Relaxed structures: In0.9375Ga0.0625As0.9375Sb0.0625/In0.75Al0.25As0.8125Sb0.1875 on InAs(001)

Each layer is strained to the substrate's lattice, and an alloy is one quasirandom cell.

Bulk In0.75Al0.25As0.8125Sb0.1875, strained in its (001) plane (4 Al, 13 As, 12 In and 3 Sb atoms), relaxed in r2SCAN+rVV10:
32
Lattice="8.6069 0 0 0 8.6069 0 0 0 12.0644" pbc="T T T"
Al 4.461 4.284 0.661
In 8.462 4.285 0.661
In 4.36 0.017 0.777
In 8.554 0.018 0.78
Sb 2.238 4.309 2.119
As 2.152 0.003 2.206
As 6.455 0.099 2.349
As 6.356 4.197 2.269
Al 6.435 2.14 3.724
In 6.436 6.452 3.712
In 2.157 2.081 3.79
In 2.158 6.536 3.794
As 4.427 2.092 5.181
As 8.473 2.102 5.161
As 4.33 6.511 5.273
As 8.571 6.506 5.251
In 4.376 4.28 6.641
In 8.533 4.282 6.636
In 4.365 0.022 6.846
In 8.533 0.022 6.847
As 2.158 0.008 8.303
Sb 2.151 4.295 8.252
As 6.436 0.003 8.498
Sb 6.457 4.308 8.469
In 2.179 2.086 9.901
Al 6.444 2.051 9.891
In 2.179 6.519 9.907
Al 6.444 6.562 9.9
As 8.501 2.103 11.248
As 4.428 2.205 11.335
As 8.491 6.504 11.28
As 4.441 6.402 11.366

A superlattice of the two layers (6 Al, 43 As, 1 Ga, 41 In and 5 Sb atoms), relaxed in r2SCAN:
96
Lattice="8.6069 0 0 0 8.6069 0 0 0 36.3696" pbc="T T T"
In 4.314 4.28 0.723
In 8.587 4.282 0.724
In 4.335 0.028 0.753
In 8.561 0.027 0.757
As 2.16 0.019 2.248
As 2.151 4.286 2.222
As 6.435 0.003 2.327
As 6.447 4.306 2.259
In 2.183 2.17 3.782
In 6.419 2.183 3.804
In 2.172 6.438 3.758
In 6.431 6.429 3.813
As 0.004 2.156 5.243
As 0.012 6.455 5.274
As 4.296 2.251 5.38
As 4.289 6.355 5.369
In 0.003 0.023 6.762
In 0.005 4.284 6.767
Ga 4.3 4.304 6.802
In 4.301 8.604 6.803
As 2.234 4.282 8.21
As 6.375 4.284 8.209
As 2.134 0.023 8.296
As 6.475 0.022 8.293
In 2.086 6.433 9.732
In 6.525 6.435 9.739
In 2.169 2.175 9.822
In 6.443 2.173 9.828
As 0.008 2.164 11.348
As 0.007 6.443 11.34
As 4.301 2.155 11.378
Sb 4.301 6.456 11.378
In 0.022 0 12.889
In 0.009 4.304 12.891
In 4.289 0.09 12.991
In 4.304 4.218 12.993
As 6.475 0.015 14.44
As 2.141 0.006 14.511
As 2.132 4.298 14.472
As 6.486 4.288 14.451
In 6.471 2.147 15.977
In 2.151 2.176 16.021
In 2.177 6.43 16.033
In 6.443 6.459 15.951
As 8.595 2.141 17.501
As 4.333 2.24 17.532
As 8.575 6.464 17.493
As 4.354 6.364 17.574
In 4.326 0.019 19.003
In 8.586 0.006 19.024
Al 4.427 4.28 18.953
In 8.494 4.296 18.99
As 6.346 4.197 20.536
Sb 2.249 4.311 20.463
As 2.156 8.603 20.496
As 6.449 0.099 20.559
Al 6.431 2.126 21.978
In 6.429 6.466 21.968
In 2.157 2.064 22.092
In 2.163 6.547 22.107
As 8.459 2.091 23.437
As 4.439 2.082 23.463
As 8.555 6.508 23.531
As 4.345 6.515 23.565
In 4.387 4.274 24.924
In 8.518 4.277 24.912
In 4.372 0.022 25.138
In 8.527 0.019 25.133
Sb 2.147 4.291 26.526
As 2.157 0.008 26.586
As 6.438 0.003 26.79
Sb 6.457 4.305 26.765
Al 6.444 2.046 28.185
In 2.176 2.085 28.188
In 2.177 6.517 28.189
Al 6.444 6.566 28.192
As 8.498 2.095 29.544
As 4.429 2.195 29.626
As 8.489 6.512 29.57
As 4.441 6.41 29.654
Al 4.467 4.284 30.998
In 8.454 4.288 31.003
In 4.362 0.016 31.155
In 8.544 0.017 31.155
Sb 2.239 4.31 32.434
As 2.148 0.002 32.581
As 6.353 4.2 32.613
As 6.453 0.097 32.751
In 2.153 2.108 34.129
Al 6.432 2.169 34.1
In 6.431 6.426 34.1
In 2.158 6.508 34.135
As 4.405 2.144 35.541
As 8.488 2.154 35.524
As 4.305 6.467 35.642
As 8.59 6.46 35.619
